Relaxed surfaces of LiTaW3Te2S6 (P63/mmc)

Miller indices refer to the conventional cell with roughly a = 6.6 Å, c = 13.8 Å. A slab's termination, or an adsorbate's site, needn't be the most stable one. Unless it was free, the lattice is the bulk crystal's, which may come from another functional.

A (0001) slab (4 Li, 24 S, 4 Ta, 8 Te and 12 W atoms), relaxed in r2SCAN:
52
Lattice="6.6179 0 0 0 11.4625 0 0 0 28.4748" pbc="T T F"
Li 0 0.002 7.914
Te 3.309 1.924 8.989
Te 0 7.627 8.997
S 0 1.942 9.3
S 1.639 4.768 9.297
S 4.979 4.768 9.297
S 3.309 7.655 9.297
S 1.679 10.491 9.3
S 4.939 10.491 9.3
W 1.601 2.904 10.844
W 5.017 2.904 10.844
W 0 5.653 10.846
Ta 3.309 5.73 10.827
W 1.716 8.624 10.846
W 4.901 8.624 10.846
W 3.309 11.408 10.844
Ta 0 0 10.852
S 0 1.929 12.388
S 1.646 4.769 12.389
S 4.972 4.769 12.389
S 3.309 7.649 12.389
S 1.671 10.5 12.388
S 4.947 10.5 12.388
Te 3.309 1.913 12.699
Te 0 7.638 12.695
Li 0 0.001 14.248
Li 3.309 5.73 14.227
Te 0 3.818 15.776
Te 3.309 9.555 15.78
S 1.663 0.963 16.086
S 4.955 0.963 16.086
S 3.309 3.802 16.087
S 1.638 6.694 16.087
S 4.98 6.694 16.087
S 0 9.545 16.086
Ta 0 0.001 17.648
W 3.309 0.078 17.629
W 1.708 2.828 17.63
W 4.91 2.828 17.63
Ta 3.309 5.731 17.623
W 0 5.786 17.631
W 1.592 8.569 17.629
W 5.025 8.569 17.629
S 1.67 0.963 19.177
S 4.948 0.963 19.177
S 3.309 3.789 19.175
S 1.63 6.703 19.175
S 4.988 6.703 19.175
S 0 9.539 19.177
Te 0 3.807 19.485
Te 3.309 9.566 19.478
Li 3.309 5.729 20.561

A (0001) slab (2 Li, 12 S, 2 Ta, 4 Te and 6 W atoms), relaxed in r2SCAN with the first 13 atoms held:
26
Lattice="6.6179 0 0 -3.3089 5.7312 0 0 0 26.9337" pbc="T T F"
Ta 0 0 10.844
W -1.599 2.898 10.844
W 1.599 2.898 10.844
W 0 5.667 10.844
S 0 1.926 12.388
S -1.641 4.768 12.388
S 1.641 4.768 12.388
Te 3.309 1.91 12.696
Li 0 0 14.237
Te 0 3.821 15.779
S 1.668 0.963 16.087
S 4.95 0.963 16.087
S 3.309 3.805 16.087
Li 0 0 7.943
Te 3.309 1.91 8.982
S 0 1.938 9.294
S -1.631 4.762 9.294
S 1.631 4.762 9.294
Ta 0 0 17.638
W 3.309 0.072 17.622
W 1.717 2.83 17.622
W 4.901 2.83 17.622
S 1.671 0.965 19.163
S 4.947 0.965 19.163
S 3.309 3.802 19.163
Te 0 3.821 19.478

A (10-13) slab (6 Li, 36 S, 6 Ta, 12 Te and 18 W atoms), relaxed in r2SCAN with the first 29 atoms held:
78
Lattice="6.6179 0 0 3.3089 21.9066 0 0 0 25.2819" pbc="T T F"
S 1.668 3.816 10.729
S 4.95 3.816 10.729
Li 6.618 17.408 11.001
S 1.641 9.094 11.274
S 4.977 9.094 11.274
Ta 3.309 10.807 11.889
W 6.618 10.757 11.929
S 3.309 13.276 11.908
S 4.95 19.31 11.856
S 8.286 19.31 11.856
W 4.908 21.735 11.909
W 8.328 21.735 11.909
Te 6.618 13.455 12.159
S 6.618 1.548 12.519
Te 3.309 1.752 12.751
Li 6.618 4.206 12.777
Te 3.309 6.66 12.803
S 6.618 6.863 13.035
Te 3.309 16.864 13.395
W 1.599 8.583 13.645
W 5.019 8.583 13.645
S 6.618 17.043 13.646
W 3.309 19.562 13.625
S 4.977 11.008 13.698
S 8.259 11.008 13.698
Ta 6.618 19.511 13.665
S 4.95 21.224 14.28
S 8.286 21.224 14.28
Li 3.309 12.91 14.553
Te 6.618 5.361 7.122
Te 3.309 17.208 7.076
S 6.618 17.129 7.224
S 4.939 13.667 7.668
S 8.297 13.667 7.668
Li 6.618 0.291 7.766
S 3.309 6.081 7.787
S 1.699 1.95 8.2
S 4.919 1.95 8.2
Ta 6.618 15.256 8.44
W 2.027 4.252 8.518
W 4.591 4.252 8.518
W 3.309 15.204 8.509
Te 6.618 11.194 9.245
S 3.309 11.381 9.483
Li 3.309 7.856 9.629
Te 6.618 21.315 9.833
W 3.309 2.091 10.081
Ta 6.618 2.093 10.077
W 4.898 13.106 10.098
W 8.338 13.106 10.098
S 3.309 21.532 10.089
S 4.951 15.595 10.204
S 8.285 15.595 10.204
S 1.683 4.525 14.653
S 4.935 4.525 14.653
W 3.309 6.211 15.42
Ta 6.618 6.231 15.41
S 4.974 14.733 15.373
S 8.262 14.733 15.373
S 6.618 8.702 15.475
W 5.024 17.227 15.455
W 8.212 17.227 15.455
Te 3.309 8.911 15.743
Li 3.309 0.925 16.079
S 6.618 18.947 16.067
Te 3.309 19.145 16.31
W 2.041 4.003 16.874
W 4.577 4.003 16.874
Ta 3.309 15.088 17.139
W 6.618 15.143 17.061
Te 6.618 2.212 17.183
S 1.679 6.261 17.279
S 4.938 6.261 17.279
S 4.988 16.686 17.892
S 8.248 16.686 17.892
S 3.309 2.428 18.073
S 3.309 13.254 18.398
Te 6.618 13.171 18.53

A (10-13) slab (6 Li, 36 S, 6 Ta, 12 Te and 18 W atoms), relaxed in r2SCAN with the first 29 atoms held:
78
Lattice="6.6179 0 0 3.3089 21.9066 0 0 0 25.2819" pbc="T T F"
S 1.668 3.816 10.729
S 4.95 3.816 10.729
Li 6.618 17.408 11.001
S 1.641 9.094 11.274
S 4.977 9.094 11.274
Ta 3.309 10.807 11.889
W 6.618 10.757 11.929
S 3.309 13.276 11.908
S 4.95 19.31 11.856
S 8.286 19.31 11.856
W 4.908 21.735 11.909
W 8.328 21.735 11.909
Te 6.618 13.455 12.159
S 6.618 1.548 12.519
Te 3.309 1.752 12.751
Li 6.618 4.206 12.777
Te 3.309 6.66 12.803
S 6.618 6.863 13.035
Te 3.309 16.864 13.395
W 1.599 8.583 13.645
W 5.019 8.583 13.645
S 6.618 17.043 13.646
W 3.309 19.562 13.625
S 4.977 11.008 13.698
S 8.259 11.008 13.698
Ta 6.618 19.511 13.665
S 4.95 21.224 14.28
S 8.286 21.224 14.28
Li 3.309 12.91 14.553
Te 6.618 5.298 7.067
Te 3.309 17.235 7.079
S 6.618 17.146 7.231
S 4.937 13.667 7.671
S 8.299 13.667 7.671
Li 6.618 0.279 7.766
S 3.309 6.099 7.83
S 1.699 1.946 8.201
S 4.919 1.946 8.201
Ta 6.618 15.258 8.442
W 2.026 4.25 8.519
W 4.592 4.25 8.519
W 3.309 15.213 8.508
Te 6.618 11.195 9.245
S 3.309 11.381 9.482
Li 3.309 7.95 9.621
Te 6.618 21.315 9.834
W 3.309 2.093 10.079
Ta 6.618 2.092 10.076
W 4.897 13.106 10.098
W 8.339 13.106 10.098
S 3.309 21.53 10.09
S 4.95 15.591 10.206
S 8.286 15.591 10.206
S 1.682 4.525 14.654
S 4.936 4.525 14.654
W 3.309 6.211 15.42
Ta 6.618 6.231 15.409
S 4.976 14.739 15.373
S 8.26 14.739 15.373
S 6.618 8.703 15.475
W 5.026 17.228 15.455
W 8.209 17.228 15.455
Te 3.309 8.913 15.743
Li 3.309 0.929 16.101
S 6.618 18.95 16.067
Te 3.309 19.143 16.311
W 2.04 4.007 16.877
W 4.578 4.007 16.877
Ta 3.309 15.093 17.137
W 6.618 15.133 17.067
Te 6.618 2.204 17.163
S 1.679 6.264 17.278
S 4.939 6.264 17.278
S 4.992 16.689 17.888
S 8.244 16.689 17.888
S 3.309 2.439 18.088
S 3.309 13.245 18.396
Te 6.618 13.146 18.537

A (10-11) slab (8 Li, 48 S, 8 Ta, 16 Te and 24 W atoms), relaxed in r2SCAN:
104
Lattice="13.2357 0 0 3.3089 14.7351 0 0 0 25.4599" pbc="T T F"
Te 9.007 10.538 6.49
Te 2.583 10.438 6.569
S 6.528 10.477 6.712
S 11.906 10.232 7.016
S 6.6 1.623 7.324
S 13.198 3.023 7.444
Te 3.375 3.439 8.017
Te 9.803 3.456 8.035
Li 12.117 5.123 8.254
W 10.144 9.497 8.648
S 4.874 7.676 8.845
S 8.37 7.759 8.802
Ta 6.543 9.421 8.775
Ta 13.116 9.394 8.817
W 3.266 9.467 8.754
S 11.54 7.569 8.922
S 14.904 7.674 8.897
W 5.197 1.928 9.128
W 7.974 1.913 9.134
W 1.234 2.123 9.209
W 11.958 2.087 9.196
S 8.365 10.544 10.046
S 11.576 14.547 10.034
S 8.228 14.562 10.029
S 4.905 14.696 9.975
S 14.918 14.666 9.985
S 4.892 10.591 10.132
S 14.875 10.519 10.174
S 11.551 10.54 10.27
Li 6.595 12.561 10.309
Li 13.314 12.571 10.359
W 4.888 8.359 11.217
W 8.41 8.359 11.189
S 5.042 2.726 11.317
S 8.161 2.715 11.325
Te 13.28 6.206 11.325
Te 6.651 6.303 11.328
W 11.554 8.298 11.272
W 14.967 8.311 11.27
S 1.6 2.81 11.372
S 11.589 2.794 11.358
W 6.598 0.858 11.55
S 3.348 6.51 11.511
S 9.933 6.5 11.503
Ta 9.897 0.933 11.55
W 13.218 0.947 11.589
Ta 3.3 0.952 11.555
Te 3.281 13.168 12.54
Te 9.882 13.115 12.642
Li 3.405 4.061 12.699
S 6.585 13.483 12.674
S 13.221 13.465 12.676
Li 9.831 3.987 12.761
S 3.324 9.318 12.784
S 9.959 9.3 12.786
Te 6.663 9.668 12.818
Te 13.264 9.615 12.92
S 9.887 1.538 13.949
Ta 3.339 7.115 13.91
Ta 9.935 7.096 13.905
W 13.254 7.101 13.871
W 6.638 7.189 13.91
S 3.303 1.548 13.957
Te 6.585 1.745 14.132
Te 13.191 1.842 14.135
S 11.636 5.238 14.088
S 1.646 5.254 14.102
S 5.075 5.333 14.135
S 8.194 5.321 14.143
W 11.657 14.424 14.243
W 4.99 14.484 14.188
W 14.813 14.472 14.189
W 8.134 14.423 14.271
Li 3.23 10.212 15.1
Li 9.949 10.222 15.151
S 4.994 12.243 15.19
S 11.652 12.192 15.328
S 14.905 12.263 15.285
S 4.969 8.236 15.426
S 8.316 8.221 15.431
S 8.179 12.238 15.413
S 11.639 8.087 15.485
S 14.863 8.117 15.475
W 12.002 5.924 16.251
W 14.513 5.961 16.263
W 5.261 6.134 16.326
W 8.038 6.119 16.332
S 1.696 0.479 16.538
S 8.362 0.372 16.615
S 11.567 0.373 16.563
Ta 3.429 13.388 16.643
S 4.865 0.288 16.658
W 13.278 13.316 16.706
Ta 10.001 13.361 16.685
W 6.401 13.286 16.812
Li 1.118 2.924 17.206
Te 3.433 4.591 17.425
Te 9.86 4.608 17.443
S 13.274 5.025 18.016
S 6.636 6.424 18.136
S 4.638 12.551 18.444
S 10.017 12.306 18.748
Te 13.962 12.345 18.89
Te 7.538 12.244 18.97

A (11-22) slab (8 Li, 48 S, 8 Ta, 16 Te and 24 W atoms), relaxed in r2SCAN:
104
Lattice="11.4625 0 0 0 15.1021 0 0 0 26.7972" pbc="T T F"
S 6.299 4.177 6.852
S 10.875 12.107 7.007
S 0.667 4.437 7.404
S 5.068 12.01 7.445
W 8.153 3.644 7.94
Te 3.974 1.488 8.016
Te 1.745 9.273 8.05
W 9.021 11.408 8.073
S 9.478 1.741 8.217
S 7.77 9.454 8.252
Li 11.414 14.071 8.477
Li 1.575 6.444 8.677
Li 4.28 13.908 8.842
W 6.1 3.03 9.069
Ta 11.319 3.224 9.062
Ta 5.872 10.808 9.115
W 11.085 10.767 9.178
Te 3.936 4.72 9.545
S 0.998 1.114 9.622
S 9.38 4.58 9.701
S 4.704 8.737 9.652
S 6.779 0.899 9.786
S 10.426 8.596 9.792
S 7.768 12.218 9.849
Te 1.823 12.445 9.76
W 2.927 2.387 10.43
W 8.607 2.345 10.514
W 2.809 10.034 10.489
W 8.585 9.984 10.579
S 1.017 3.818 11.07
Te 7.554 7.55 11.084
S 4.73 11.422 11.146
Te 9.65 15.044 11.116
S 3.847 0.28 11.188
S 6.752 3.744 11.215
S 1.877 7.905 11.165
S 10.423 11.372 11.346
W 0.128 1.667 11.88
W 5.606 9.247 11.897
Ta 5.789 1.579 11.953
Ta 11.402 9.186 11.987
S 3.857 2.998 12.571
S 4.705 7.106 12.592
S 1.02 14.649 12.647
S 10.433 7.045 12.716
S 1.879 10.571 12.653
Te 9.628 3.271 12.83
S 6.759 14.562 12.754
Te 7.548 10.836 12.918
W 2.889 0.919 13.32
Li 5.726 4.667 13.308
W 2.838 8.466 13.322
W 8.62 0.832 13.477
W 8.569 8.387 13.475
Li 11.457 12.186 13.49
Te 1.816 6.017 13.879
S 1.028 2.291 14.043
Te 3.897 13.582 13.968
S 6.752 2.204 14.15
S 7.611 6.282 14.144
S 4.702 9.808 14.081
S 10.436 9.747 14.205
S 9.588 13.855 14.226
Ta 0.058 0.172 14.844
Ta 5.671 7.667 14.81
W 5.86 0.084 14.917
W 11.337 7.606 14.9
S 4.692 5.481 15.451
S 9.578 1.471 15.609
S 7.608 8.948 15.632
S 1.02 13.109 15.582
Te 3.918 1.809 15.682
S 10.461 5.431 15.651
Te 1.823 9.303 15.713
S 6.748 13.036 15.727
W 2.854 6.869 16.218
W 8.54 6.819 16.308
W 2.875 14.508 16.284
W 8.659 14.466 16.367
S 2.037 4.635 16.948
S 1.047 0.852 17.011
Te 7.554 4.408 17.037
S 4.694 8.257 17.005
S 10.435 8.117 17.145
S 3.649 12.273 17.096
S 6.729 0.637 17.175
Te 9.667 12.133 17.252
W 5.353 6.086 17.62
Ta 0.141 6.046 17.683
Ta 5.588 13.629 17.736
W 0.369 13.823 17.729
Li 10.011 2.946 17.955
Li 7.306 10.409 18.121
Li 5.683 2.782 18.32
S 2.039 7.399 18.545
S 3.747 0.01 18.58
W 3.29 5.445 18.724
Te 7.476 7.58 18.748
Te 9.705 0.263 18.781
W 2.422 13.209 18.857
S 10.8 4.843 19.352
S 6.398 12.416 19.394
S 5.144 4.746 19.79
S 0.568 12.676 19.945

A (20-23) slab (10 Li, 60 S, 10 Ta, 20 Te and 30 W atoms), relaxed in r2SCAN with the first 52 atoms held:
130
Lattice="6.6179 0 0 3.3089 32.1361 0 0 0 27.0049" pbc="T T F"
Li 6.618 17.203 11.257
W 6.618 28.905 11.809
W 1.599 12.785 11.89
W 5.019 12.785 11.89
S 6.618 14.61 11.895
Ta 3.309 28.87 11.863
S 4.977 30.69 11.875
S 8.259 30.69 11.875
Te 3.309 14.879 12.047
S 1.641 6.324 12.292
S 4.977 6.324 12.292
S 6.618 22.405 12.273
Li 3.309 8.402 12.468
Te 3.309 22.657 12.45
Te 6.618 26.283 12.486
S 1.641 10.48 12.644
S 4.977 10.48 12.644
S 3.309 26.535 12.663
Te 3.309 1.926 12.889
S 6.618 2.194 13.041
W 1.599 4.019 13.046
W 5.019 4.019 13.046
S 4.95 18.25 13.06
S 8.286 18.25 13.06
W 3.309 20.036 13.127
Ta 6.618 20.07 13.073
Li 3.309 31.738 13.678
W 6.618 11.304 14.229
Ta 3.309 11.269 14.284
S 1.641 13.089 14.296
S 4.977 13.089 14.296
W 4.908 27.32 14.311
W 8.328 27.32 14.311
S 3.309 29.145 14.316
Te 6.618 29.413 14.468
S 6.618 4.804 14.693
S 4.95 20.859 14.713
S 8.286 20.859 14.713
Te 3.309 5.056 14.871
Te 6.618 8.682 14.907
Li 6.618 22.937 14.889
S 3.309 8.934 15.084
S 4.95 25.015 15.065
S 8.286 25.015 15.065
Te 6.618 16.461 15.31
S 1.668 0.649 15.481
S 4.95 0.649 15.481
W 3.309 2.434 15.548
Ta 6.618 2.469 15.494
S 3.309 16.729 15.462
W 4.908 18.554 15.467
W 8.328 18.554 15.467
Te 5.107 24.376 6.511
S 3.309 7.914 6.714
Te 3.308 29.574 7.542
Li 6.618 12.073 7.719
S 1.662 13.736 7.781
S 4.954 13.734 7.781
Te 6.618 5.066 7.884
S 6.617 29.586 7.885
S 8.253 21.449 8.086
S 5.03 21.159 8.249
S 3.309 4.973 8.263
W 1.946 6.912 8.328
W 4.671 6.912 8.328
Ta 3.553 23.036 8.374
W 6.432 23.057 8.394
Te 6.619 0.345 9.276
Li 3.308 2.451 9.328
W 3.308 14.476 9.406
Ta 6.616 14.476 9.436
S 3.308 0.066 9.48
S 4.958 16.265 9.516
S 8.276 16.265 9.516
W 5.052 30.389 9.466
W 8.183 30.395 9.466
S 8.277 24.037 9.684
Te 6.618 8.185 9.757
S 3.309 7.867 10.005
Te 3.31 11.835 10.002
S 5.005 23.98 10.032
S 6.618 12.081 10.216
Li 3.223 26.109 10.175
S 4.969 28.077 10.216
S 8.261 28.087 10.215
Te 3.279 19.552 10.453
S 6.647 19.829 10.616
W 5.025 21.635 10.624
W 8.222 21.676 10.587
S 1.596 3.721 10.661
S 5.022 3.72 10.661
Ta 3.309 5.513 10.653
W 6.618 5.532 10.663
Li 3.067 14.128 15.975
W 4.898 9.699 16.729
S 3.318 11.577 16.748
W 3.309 25.814 16.693
Ta 6.618 25.834 16.711
S 4.919 27.629 16.716
S 8.317 27.629 16.716
W 1.722 9.76 16.754
Te 6.563 11.839 16.909
S 1.653 3.233 17.149
S 3.315 19.368 17.101
S 4.97 3.247 17.156
Li 6.643 5.231 17.282
Te 6.603 19.595 17.334
S 4.863 7.222 17.383
S 6.617 23.47 17.436
S 1.805 15.185 17.81
Te 3.308 23.22 17.831
S 6.619 31.284 17.824
W 1.75 0.942 17.855
W 4.868 0.946 17.855
W 6.837 16.997 17.928
Ta 3.324 17.082 17.863
Li 6.618 28.939 17.91
W 2.942 8.287 18.479
Ta 6.774 8.291 18.589
S 1.587 6.409 18.945
W 5.281 24.759 18.88
W 7.953 24.76 18.88
S 4.815 9.697 19.234
S 1.592 10.073 19.238
S 5.108 16.18 19.161
Te 3.308 31.654 19.219
S 3.309 1.73 19.43
Te 3.308 26.57 19.447
S 8.382 17.823 19.505
S 6.617 24.946 20.761

A (20-23) slab (10 Li, 60 S, 10 Ta, 20 Te and 30 W atoms), relaxed in r2SCAN with the first 52 atoms held:
130
Lattice="6.6179 0 0 3.3089 32.1361 0 0 0 26.7792" pbc="T T F"
Li 3.309 31.738 11.277
W 6.618 11.304 11.828
Ta 3.309 11.269 11.882
S 1.641 13.089 11.895
S 4.977 13.089 11.895
W 4.908 27.32 11.909
W 8.328 27.32 11.909
S 3.309 29.145 11.914
Te 6.618 29.413 12.066
S 6.618 4.804 12.292
S 4.95 20.859 12.311
S 8.286 20.859 12.311
Te 3.309 5.056 12.47
Te 6.618 8.682 12.505
Li 6.618 22.937 12.487
S 3.309 8.934 12.683
S 4.95 25.015 12.663
S 8.286 25.015 12.663
Te 6.618 16.461 12.908
S 1.668 0.649 13.08
S 4.95 0.649 13.08
W 3.309 2.434 13.147
Ta 6.618 2.469 13.093
S 3.309 16.729 13.06
W 4.908 18.554 13.066
W 8.328 18.554 13.066
Li 3.309 14.136 13.698
W 3.309 25.838 14.249
W 1.71 9.719 14.33
W 4.908 9.719 14.33
S 3.309 11.544 14.335
Ta 6.618 25.804 14.303
S 4.95 27.624 14.316
S 8.286 27.624 14.316
Te 6.618 11.812 14.487
S 1.668 3.258 14.732
S 4.95 3.258 14.732
S 3.309 19.338 14.713
Li 6.618 5.336 14.908
Te 6.618 19.591 14.891
Te 3.309 23.217 14.926
S 1.668 7.413 15.084
S 4.95 7.413 15.084
S 6.618 23.469 15.104
Te 3.309 30.995 15.329
W 1.71 0.953 15.487
W 4.908 0.953 15.487
S 1.641 15.184 15.501
S 4.977 15.184 15.501
Ta 3.309 17.003 15.514
S 6.618 31.264 15.481
W 6.618 16.969 15.568
S 4.961 22.726 6.541
S 8.274 22.727 6.542
Te 7.287 7.186 6.577
S 3.41 7.241 6.819
Te 3.308 11.917 7.554
Li 3.308 26.506 7.697
S 4.966 28.235 7.805
S 8.267 28.234 7.805
S 6.617 11.961 7.922
Te 3.309 19.635 7.948
S 1.65 3.838 8.178
S 5.023 3.903 8.166
S 6.618 19.643 8.204
W 5.199 21.559 8.295
W 8.037 21.559 8.295
Ta 3.265 5.605 8.471
W 6.669 5.621 8.479
Li 3.448 9.201 8.49
Te 3.306 14.864 9.242
Li 6.617 17.071 9.26
Ta 3.307 28.99 9.446
W 6.616 29.002 9.422
W 1.559 12.8 9.491
W 5.056 12.803 9.491
S 6.616 14.615 9.494
S 4.965 30.781 9.516
S 8.265 30.781 9.514
Te 3.309 22.699 9.885
S 1.657 6.458 10.038
S 5.015 6.456 9.984
S 6.618 22.451 9.974
Te 6.619 26.364 10.022
S 1.656 10.486 10.235
S 4.963 10.488 10.237
S 3.309 26.606 10.243
Te 3.312 1.973 10.453
S 6.611 2.241 10.616
W 1.589 4.066 10.641
W 5.024 4.076 10.634
S 4.916 18.245 10.672
S 8.32 18.245 10.672
W 3.309 20.046 10.715
Ta 6.618 20.027 10.712
Li 6.649 28.676 15.877
W 3.306 8.234 16.7
Ta 6.627 8.24 16.731
S 1.688 10.036 16.734
S 4.942 10.043 16.741
W 8.209 24.244 16.747
W 5.033 24.301 16.771
S 6.626 26.124 16.764
Te 3.26 26.381 16.928
S 3.321 1.804 17.156
S 4.987 17.74 17.26
S 8.245 17.73 17.285
Li 3.333 19.743 17.261
Te 6.607 2.045 17.363
S 8.172 21.763 17.401
S 6.617 5.873 17.458
W 5.35 15.497 17.759
W 7.866 15.473 17.753
Ta 6.456 31.7 17.796
Te 3.307 5.635 17.854
W 3.48 31.638 17.852
Li 5.564 12.362 18.083
W 6.25 22.824 18.493
S 8.3 30.276 18.482
Ta 3.464 22.828 18.606
Te 3.295 13.915 18.691
W 1.328 7.169 18.907
W 5.287 7.164 18.91
S 4.892 20.947 18.957
S 8.122 24.237 19.251
S 4.901 24.611 19.254
S 6.596 14.359 19.381
Te 3.309 8.977 19.46
S 4.947 31.556 19.611
S 6.617 7.335 20.793

A (10-10) slab (4 Li, 24 S, 4 Ta, 8 Te and 12 W atoms), relaxed in r2SCAN with the first 22 atoms held:
52
Lattice="6.6179 0 0 0 13.5748 0 0 0 26.3778" pbc="T T F"
W 0 3.394 11.207
Li 3.309 0 11.271
Ta 3.309 3.394 11.271
Li 3.309 6.787 11.271
W 0 10.181 11.335
Ta 3.309 10.181 11.271
S 1.641 8.637 12.234
S 4.977 8.637 12.234
S 1.641 11.725 12.234
S 4.977 11.725 12.234
Te 0 1.541 13.181
S 3.309 1.849 13.197
S 3.309 4.938 13.197
Te 0 5.246 13.181
W 1.599 10.181 14.104
W 5.019 10.181 14.104
W 1.71 3.394 14.169
W 4.908 3.394 14.169
Te 3.309 8.329 15.092
S 0 8.637 15.076
S 0 11.725 15.076
Te 3.309 12.034 15.092
S 0 3.065 6.74
Te 3.309 4.155 6.956
S 3.309 11.533 7.34
W 1.325 3.4 8.607
W 5.293 3.4 8.607
W 1.981 10.395 8.854
W 4.637 10.395 8.854
Te 0 8.543 8.975
Te 0 12.21 9.335
S 3.309 8.531 9.412
S 1.654 1.813 10.245
S 4.964 1.813 10.245
S 1.624 4.994 10.27
S 4.994 4.994 10.27
S 1.673 1.8 16.087
S 4.945 1.8 16.087
S 1.672 4.985 16.088
S 4.946 4.985 16.088
W 3.309 3.393 16.807
Ta 0 3.391 16.891
Ta 0 10.18 17.04
W 3.309 10.181 17.044
Li 0 7.093 17.132
Li 0 13.269 17.138
S 1.664 8.65 17.983
S 4.954 8.65 17.983
S 1.665 11.71 17.984
S 4.953 11.71 17.984
S 0 3.389 19.118
Te 3.309 3.394 19.272

A (11-20) slab (8 Li, 48 S, 8 Ta, 16 Te and 24 W atoms), relaxed in r2SCAN:
104
Lattice="11.4625 0 0 0 13.5748 0 0 0 28.2469" pbc="T T F"
Te 10.75 2.009 7.096
Te 10.75 4.778 7.096
Te 0.713 8.797 7.096
Te 0.713 11.566 7.096
S 7.07 1.734 7.848
S 7.07 5.053 7.848
S 4.392 8.521 7.848
S 4.392 11.841 7.848
W 8.611 3.394 8.194
W 2.851 10.181 8.194
Li 5.731 0 9.204
S 3.915 1.855 9.158
S 3.915 4.933 9.158
Li 5.731 6.787 9.204
S 7.547 8.642 9.158
S 7.547 11.72 9.158
Ta 5.848 3.394 9.307
Ta 5.615 10.181 9.307
W 10.883 3.394 9.465
W 0.58 10.181 9.465
S 0.84 1.843 10.627
S 0.84 4.944 10.627
S 10.623 8.631 10.627
S 10.623 11.732 10.627
W 2.865 3.394 10.668
W 8.597 10.181 10.668
W 8.647 3.394 10.882
W 2.815 10.181 10.882
S 6.773 1.859 10.967
S 6.773 4.929 10.967
S 4.689 8.646 10.967
S 4.689 11.716 10.967
Li 0 0 12.301
Li 0 6.787 12.301
Te 3.778 1.548 12.428
Ta 11.436 3.394 12.438
Te 3.778 5.24 12.428
Te 7.684 8.335 12.428
Ta 0.026 10.181 12.438
Te 7.684 12.027 12.428
S 9.53 1.833 12.466
S 9.53 4.955 12.466
S 1.933 8.62 12.466
S 1.933 11.742 12.466
W 5.773 3.394 12.564
W 5.69 10.181 12.564
S 0.941 1.834 14.069
W 2.799 3.394 14.141
W 8.53 3.394 14.106
S 0.941 4.953 14.069
S 10.522 8.622 14.069
W 2.932 10.181 14.106
W 8.663 10.181 14.141
S 10.522 11.741 14.069
S 6.672 1.834 14.178
S 6.672 4.953 14.178
S 4.791 8.622 14.178
S 4.791 11.741 14.178
W 0.042 3.394 15.683
W 11.421 10.181 15.683
Te 9.509 1.548 15.819
S 3.798 1.833 15.78
Ta 5.705 3.394 15.809
S 3.798 4.955 15.78
Te 9.509 5.24 15.819
Te 1.953 8.335 15.819
S 7.664 8.62 15.78
Ta 5.758 10.181 15.809
S 7.664 11.742 15.78
Te 1.953 12.027 15.819
Li 5.731 0 15.946
Li 5.731 6.787 15.946
S 1.042 1.859 17.28
S 1.042 4.929 17.28
S 10.421 8.646 17.28
S 10.421 11.716 17.28
W 2.916 3.394 17.365
W 8.547 10.181 17.365
S 6.571 1.843 17.62
W 8.597 3.394 17.579
S 6.571 4.944 17.62
S 4.891 8.631 17.62
W 2.866 10.181 17.579
S 4.891 11.732 17.62
W 5.152 3.394 18.782
W 6.311 10.181 18.782
Ta 0.116 3.394 18.94
Ta 11.346 10.181 18.94
Li 0 0 19.042
Li 0 6.787 19.042
S 9.647 1.855 19.089
S 9.647 4.933 19.089
S 1.816 8.642 19.089
S 1.816 11.72 19.089
W 2.88 3.394 20.053
W 8.582 10.181 20.053
S 1.339 1.734 20.399
S 1.339 5.053 20.399
S 10.123 8.521 20.399
S 10.123 11.841 20.399
Te 5.018 2.009 21.151
Te 5.018 4.778 21.151
Te 6.444 8.797 21.151
Te 6.444 11.566 21.151

A (10-12) slab (6 Li, 36 S, 6 Ta, 12 Te and 18 W atoms), relaxed in r2SCAN with the first 26 atoms held:
78
Lattice="6.6179 0 0 0 17.7669 0 0 0 26.7878" pbc="T T F"
S 0 2.806 11.829
Te 3.309 3.032 12.04
S 1.668 16.35 12.043
S 4.95 16.35 12.043
Ta 0 0.384 12.304
W 0 9.309 12.255
Ta 3.309 9.267 12.304
W 3.309 0.342 12.353
Te 0 6.619 12.568
S 1.641 11.068 12.565
S 4.977 11.068 12.565
S 3.309 6.845 12.779
S 1.668 0.942 14.036
S 4.95 0.942 14.036
Te 0 14.27 14.028
S 3.309 14.516 14.215
Li 0 2.977 14.493
W 1.71 7.398 14.518
W 4.908 7.398 14.518
Li 3.309 11.86 14.493
W 1.71 16.323 14.469
W 4.908 16.323 14.469
S 3.309 9.205 14.772
S 1.668 5.011 14.951
S 4.95 5.011 14.951
Te 0 9.45 14.959
Te 0 5.863 6.456
S 3.309 6.091 6.926
S 1.65 14.539 7.477
S 4.967 14.539 7.477
S 1.644 2.439 7.6
S 4.974 2.439 7.6
Ta 3.309 4.167 8.125
Te 3.309 10.456 8.08
W 0 4.09 8.164
W 3.309 13.068 8.222
Li 0 16.275 8.207
Ta 0 12.961 8.257
S 0 10.601 8.39
Li 3.309 6.971 9.389
Te 3.309 0.244 9.634
S 0 0.483 9.816
S 1.633 4.757 9.785
S 4.985 4.757 9.785
W 1.595 2.299 10.085
W 5.023 2.299 10.085
W 1.623 11.153 10.148
W 4.995 11.153 10.148
S 1.648 8.75 10.539
S 4.969 8.75 10.539
S 0 12.979 10.555
Te 3.309 13.263 10.77
S 3.309 16.793 16.25
S 1.623 12.543 16.264
S 4.995 12.543 16.264
Te 0 17.055 16.466
Ta 0 5.605 16.656
W 3.309 5.606 16.656
W 0 14.348 16.689
Ta 3.309 14.355 16.673
S 1.678 7.385 16.948
S 4.94 7.385 16.948
Te 3.309 2.852 16.999
S 0 3.092 17.012
Li 0 9.204 18.369
W 1.27 12.461 18.543
W 5.348 12.461 18.543
S 1.632 14.756 18.502
S 4.986 14.756 18.502
W 1.421 3.729 18.788
W 5.197 3.729 18.788
Li 3.309 1.134 19.215
S 0 5.584 19.179
Te 3.309 10.765 19.199
Te 3.309 5.585 19.435
S 0 11.13 20.006
S 1.599 2.299 20.393
S 5.019 2.299 20.393
